Relaxed structures: P6/mmm YSi2(10-11) on P-3m1 CaMg2As2(0001)

7 cells of YSi2(10-11) on 9 of CaMg2As2(0001), with [4-51-3] along [5-4-10]; the film is strained by +0.1% and −3.2% in the plane and +1.5% along its normal. The learned potential PET-MAD placed the film on the substrate, for up to three pairs of terminations. DFT then relaxed up to 6 Å on each side of the interface, with the rest of the substrate held and the rest of the film rigid, and the same atoms of each slab alone.

The interface (54 As, 27 Ca, 54 Mg, 70 Si and 35 Y atoms), relaxed in r2SCAN+rVV10:
240
Lattice="-2.1677 11.2638 0 -13.0063 0 0 0 0 46.08" pbc="T T F"
Mg -10.841 1.256 6.59
Mg -6.506 1.256 6.59
Mg -2.171 1.256 6.59
Mg -13.009 5.011 6.59
Mg -8.674 5.011 6.59
Mg -4.338 5.011 6.59
Mg -10.841 8.765 6.59
Mg -6.506 8.765 6.59
Mg -2.171 8.765 6.59
As -13.008 2.506 7.209
As -8.673 2.506 7.209
As -4.337 2.506 7.209
As -10.84 6.261 7.209
As -6.505 6.261 7.209
As -2.17 6.261 7.209
As -13.008 10.015 7.209
As -8.673 10.015 7.209
As -4.337 10.015 7.209
Ca -13.003 0.004 9.043
Ca -8.667 0.004 9.043
Ca -4.332 0.004 9.043
Ca -10.835 3.759 9.043
Ca -6.5 3.759 9.043
Ca -2.164 3.759 9.043
Ca -13.003 7.513 9.043
Ca -8.667 7.513 9.043
Ca -4.332 7.513 9.043
As -10.838 1.251 10.791
As -6.503 1.251 10.791
As -2.167 1.251 10.791
As -13.006 5.006 10.791
As -8.671 5.006 10.791
As -4.335 5.006 10.791
As -10.838 8.76 10.791
As -6.503 8.76 10.791
As -2.167 8.76 10.791
Mg -13.006 2.503 11.609
Mg -8.671 2.503 11.609
Mg -4.335 2.503 11.609
Mg -10.839 6.258 11.609
Mg -6.503 6.258 11.609
Mg -2.168 6.258 11.609
Mg -13.006 10.012 11.609
Mg -8.671 10.012 11.609
Mg -4.335 10.012 11.609
Mg -10.839 1.252 13.511
Mg -6.503 1.252 13.511
Mg -2.168 1.252 13.511
Mg -13.006 5.006 13.511
Mg -8.671 5.006 13.511
Mg -4.335 5.006 13.511
Mg -10.839 8.761 13.511
Mg -6.503 8.761 13.511
Mg -2.168 8.761 13.511
As -13.006 2.503 14.33
As -8.671 2.503 14.33
As -4.335 2.503 14.33
As -10.839 6.258 14.33
As -6.503 6.258 14.33
As -2.168 6.258 14.33
As -13.006 10.012 14.33
As -8.671 10.012 14.33
As -4.335 10.012 14.33
Ca -8.671 0 16.11
Ca -4.335 0 16.11
Ca 0 0 16.11
Ca -10.839 3.755 16.11
Ca -6.503 3.755 16.11
Ca -2.168 3.755 16.11
Ca -13.006 7.509 16.11
Ca -8.671 7.509 16.11
Ca -4.335 7.509 16.11
As -10.839 1.252 17.89
As -6.503 1.252 17.89
As -2.168 1.252 17.89
As -13.006 5.006 17.89
As -8.671 5.006 17.89
As -4.335 5.006 17.89
As -10.839 8.761 17.89
As -6.503 8.761 17.89
As -2.168 8.761 17.89
Mg -13.006 2.503 18.708
Mg -8.671 2.503 18.708
Mg -4.335 2.503 18.708
Mg -10.839 6.258 18.708
Mg -6.503 6.258 18.708
Mg -2.168 6.258 18.708
Mg -13.006 10.012 18.708
Mg -8.671 10.012 18.708
Mg -4.335 10.012 18.708
Mg -10.839 1.252 20.61
Mg -6.503 1.252 20.61
Mg -2.168 1.252 20.61
Mg -13.006 5.006 20.61
Mg -8.671 5.006 20.61
Mg -4.335 5.006 20.61
Mg -10.839 8.761 20.61
Mg -6.503 8.761 20.61
Mg -2.168 8.761 20.61
As -8.69 2.531 21.432
As -4.305 2.502 21.387
As -6.51 6.242 21.426
As -2.153 6.248 21.441
As -13.021 10.016 21.448
As -8.676 10.011 21.383
As -4.303 10.008 21.409
As -13.005 2.498 21.469
As -10.852 6.261 21.461
Ca -8.689 0.052 23.147
Ca -6.416 3.712 23.088
Ca -4.284 7.476 23.139
Ca -6.438 11.237 23.088
Ca -2.155 3.707 23.232
Ca -13.05 7.559 23.241
Ca -8.708 7.56 23.159
Ca -10.891 3.795 23.273
Ca -2.164 11.249 23.292
As -6.443 1.239 24.63
As -6.466 8.674 24.658
As -4.349 4.803 24.942
As -10.781 9.013 24.974
As -2.172 1.084 25.13
As -10.801 1.389 25.131
As -13.018 5.057 25.135
As -2.163 8.697 25.169
As -8.745 5.156 25.253
Mg -8.466 10.071 25.528
Mg -8.488 2.503 25.606
Mg -6.326 6.274 25.625
Mg -4.36 2.294 25.732
Mg -11.005 6.625 25.777
Mg -4.434 9.802 25.784
Mg -13.069 2.496 25.933
Mg -2.291 6.142 25.853
Mg -12.996 10.115 25.917
Si -9.867 4.895 27.526
Si -2.37 3.481 27.92
Si -12.865 0.196 27.974
Si -7.633 1.832 28.035
Si -4.883 6.733 27.981
Si -12.504 8.149 28.02
Si -7.376 9.925 28
Y -10.498 2.001 28.345
Y -12.924 5.255 28.256
Y -2.4 8.577 28.329
Y -2.728 0.614 28.411
Si -5.591 0.895 28.546
Si -5.313 8.958 28.508
Y -10.216 10.075 28.465
Y -5.235 3.854 28.556
Si -2.866 5.664 28.614
Y -7.712 6.982 28.591
Si -13.432 2.372 28.705
Si -10.574 6.98 28.664
Si -13.112 10.342 28.737
Si -8.146 3.988 28.816
Si -12.342 3.367 30.545
Si -9.914 0.117 30.608
Si -4.677 1.711 30.603
Si -1.876 6.568 30.576
Si -9.655 8.154 30.598
Si -4.373 9.77 30.557
Si -7.143 4.963 30.695
Y -2.314 3.617 31.046
Y -12.859 0.408 31.06
Y -7.618 2.037 31.1
Y -10.092 5.254 31.125
Y -4.828 6.865 31.078
Y -12.575 8.452 31.087
Y -7.312 10.08 31.073
Si -2.778 0.632 31.426
Si -13.021 5.468 31.434
Si -2.493 8.688 31.424
Si -10.531 2.227 31.453
Si -5.252 3.841 31.461
Si -7.779 7.095 31.483
Si -10.221 10.28 31.453
Si -7.018 0.089 33.265
Si -1.753 1.698 33.265
Si -9.495 3.307 33.265
Si -4.23 4.916 33.265
Si -11.972 6.525 33.265
Si -6.708 8.134 33.265
Si -14.45 9.743 33.265
Y -9.972 0.321 33.712
Y -4.707 1.93 33.712
Y -12.449 3.539 33.712
Y -7.185 5.148 33.712
Y -1.92 6.757 33.712
Y -9.662 8.367 33.712
Y -4.398 9.976 33.712
Si -12.923 0.556 34.153
Si -7.659 2.166 34.153
Si -2.394 3.775 34.153
Si -10.136 5.384 34.153
Si -4.872 6.993 34.153
Si -12.613 8.602 34.153
Si -7.349 10.211 34.153
Si -11.743 1.549 35.908
Si -6.478 3.158 35.908
Si -1.214 4.768 35.908
Si -8.956 6.377 35.908
Si -3.691 7.986 35.908
Si -11.433 9.595 35.908
Si -6.169 11.204 35.908
Y -6.957 0.165 36.348
Y -1.692 1.774 36.348
Y -9.434 3.383 36.348
Y -4.17 4.992 36.348
Y -11.912 6.601 36.348
Y -6.647 8.21 36.348
Y -14.389 9.819 36.348
Si -9.88 0.433 36.758
Si -4.616 2.042 36.758
Si -12.358 3.651 36.758
Si -7.093 5.26 36.758
Si -1.829 6.869 36.758
Si -9.571 8.478 36.758
Si -4.306 10.088 36.758
Si -8.85 1.281 38.721
Si -3.586 2.89 38.721
Si -11.327 4.499 38.721
Si -6.063 6.108 38.721
Si -13.805 7.717 38.721
Si -8.54 9.326 38.721
Si -3.276 10.935 38.721
Y -11.799 1.53 38.84
Y -6.535 3.139 38.84
Y -1.27 4.749 38.84
Y -9.012 6.358 38.84
Y -3.748 7.967 38.84
Y -11.49 9.576 38.84
Y -6.225 11.185 38.84
Si -6.942 0.199 39.579
Si -1.678 1.808 39.579
Si -9.42 3.418 39.579
Si -4.155 5.027 39.579
Si -11.897 6.636 39.579
Si -6.633 8.245 39.579
Si -14.375 9.854 39.579

The strained slab of P6/mmm YSi2(10-11) alone (70 Si and 35 Y atoms), relaxed in r2SCAN+rVV10:
105
Lattice="-2.1677 11.2638 0 -13.0063 0 0 0 0 25.6" pbc="T T F"
Si -12.798 0.211 6.941
Si -7.533 1.82 6.941
Si -2.269 3.429 6.941
Si -10.011 5.038 6.941
Si -4.746 6.647 6.941
Si -12.488 8.257 6.941
Si -7.223 9.865 6.941
Y -2.67 0.517 7.657
Si -5.592 0.773 7.73
Y -10.412 2.127 7.657
Si -13.334 2.382 7.73
Y -5.147 3.736 7.657
Si -8.069 3.991 7.73
Y -12.889 5.345 7.657
Si -2.805 5.6 7.73
Y -7.625 6.954 7.657
Si -10.546 7.209 7.73
Y -2.36 8.563 7.657
Si -5.282 8.818 7.73
Y -10.102 10.172 7.657
Si -13.024 10.428 7.73
Si -9.837 0.029 9.715
Si -4.572 1.638 9.715
Si -12.314 3.248 9.715
Si -7.05 4.857 9.715
Si -1.785 6.466 9.715
Si -9.527 8.075 9.715
Si -4.263 9.684 9.715
Y -12.76 0.312 10.159
Y -7.496 1.921 10.159
Y -2.231 3.53 10.159
Y -9.973 5.139 10.159
Y -4.709 6.748 10.159
Y -12.451 8.357 10.159
Y -7.186 9.966 10.159
Si -2.694 0.546 10.569
Si -10.436 2.156 10.569
Si -5.171 3.765 10.569
Si -12.913 5.374 10.569
Si -7.649 6.983 10.569
Si -2.384 8.592 10.569
Si -10.126 10.201 10.569
Si -1.592 1.577 12.359
Si -9.334 3.186 12.359
Si -4.069 4.796 12.359
Si -11.811 6.405 12.359
Si -6.547 8.014 12.359
Si -14.289 9.623 12.359
Si -9.024 11.232 12.359
Y -9.81 0.2 12.805
Y -4.546 1.81 12.805
Y -12.288 3.419 12.805
Y -7.023 5.028 12.805
Y -1.759 6.637 12.805
Y -9.501 8.246 12.805
Y -4.236 9.855 12.805
Si -12.762 0.436 13.246
Si -7.497 2.045 13.246
Si -2.233 3.654 13.246
Si -9.975 5.263 13.246
Si -4.71 6.872 13.246
Si -12.452 8.482 13.246
Si -7.188 10.091 13.246
Si -11.582 1.429 15.001
Si -6.317 3.038 15.001
Si -1.053 4.647 15.001
Si -8.794 6.256 15.001
Si -3.53 7.865 15.001
Si -11.272 9.474 15.001
Si -6.007 11.083 15.001
Y -6.795 0.044 15.442
Y -1.531 1.653 15.442
Y -9.273 3.262 15.442
Y -4.008 4.871 15.442
Y -11.75 6.48 15.442
Y -6.486 8.089 15.442
Y -14.228 9.699 15.442
Si -9.719 0.312 15.852
Si -4.455 1.921 15.852
Si -12.197 3.53 15.852
Si -6.932 5.139 15.852
Si -1.668 6.749 15.852
Si -9.409 8.358 15.852
Si -4.145 9.967 15.852
Si -8.689 1.16 17.814
Si -3.424 2.769 17.814
Si -11.166 4.378 17.814
Si -5.902 5.988 17.814
Si -13.643 7.597 17.814
Si -8.379 9.206 17.814
Si -3.115 10.815 17.814
Y -11.638 1.41 17.933
Y -6.373 3.019 17.933
Y -1.109 4.628 17.933
Y -8.851 6.237 17.933
Y -3.587 7.846 17.933
Y -11.328 9.455 17.933
Y -6.064 11.065 17.933
Si -6.781 0.079 18.673
Si -1.517 1.688 18.673
Si -9.258 3.297 18.673
Si -3.994 4.906 18.673
Si -11.736 6.515 18.673
Si -6.471 8.124 18.673
Si -14.213 9.733 18.673
